Relaxed surfaces of Mn17Ge3As4 (P4mm)

Miller indices refer to the conventional cell with roughly a = 7.7 Å, c = 6.3 Å. A slab's termination, or an adsorbate's site, needn't be the most stable one. Unless it was free, the lattice is the bulk crystal's, which may come from another functional.

A (001) slab (8 As, 6 Ge and 34 Mn atoms, net moment 9.4 μB), relaxed in r2SCAN with the first 16 atoms held:
48
Lattice="7.616 0 0 0 7.616 0 0 0 25.1501" pbc="T T F"
Ge 3.808 0 11.102
Ge 0 3.808 11.102
Ge 3.808 3.808 11.054
Mn 0 0 11.225
Mn 1.894 1.894 11.566
Mn 5.722 1.894 11.566
Mn 1.894 5.722 11.566
Mn 5.722 5.722 11.566
Mn 3.808 0 13.61
Mn 0 3.808 13.61
Mn 3.808 3.808 13.584
Mn 0 0 13.804
As 1.894 1.894 14.122
As 5.722 1.894 14.122
As 1.894 5.722 14.122
As 5.722 5.722 14.122
Mn 3.808 0 7.32
Mn 0 3.808 7.32
Mn 3.808 3.808 7.422
Mn 0 0 7.482
As 1.885 1.885 7.539
As 5.731 1.885 7.539
As 1.885 5.731 7.539
As 5.731 5.731 7.539
Mn 3.808 1.867 9.349
Mn 1.867 3.808 9.349
Mn 5.749 3.808 9.349
Mn 3.808 5.749 9.349
Mn 1.894 0 9.421
Mn 5.722 0 9.421
Mn 0 1.894 9.421
Mn 0 5.722 9.421
Mn 3.808 1.877 15.783
Mn 1.877 3.808 15.783
Mn 5.739 3.808 15.783
Mn 3.808 5.739 15.783
Mn 1.902 0 15.916
Mn 5.714 0 15.916
Mn 0 1.902 15.916
Mn 0 5.714 15.916
Ge 3.808 3.808 17.548
Ge 3.808 0 17.684
Ge 0 3.808 17.684
Mn 0 0 17.831
Mn 1.95 1.95 17.871
Mn 5.666 1.95 17.871
Mn 1.95 5.666 17.871
Mn 5.666 5.666 17.871
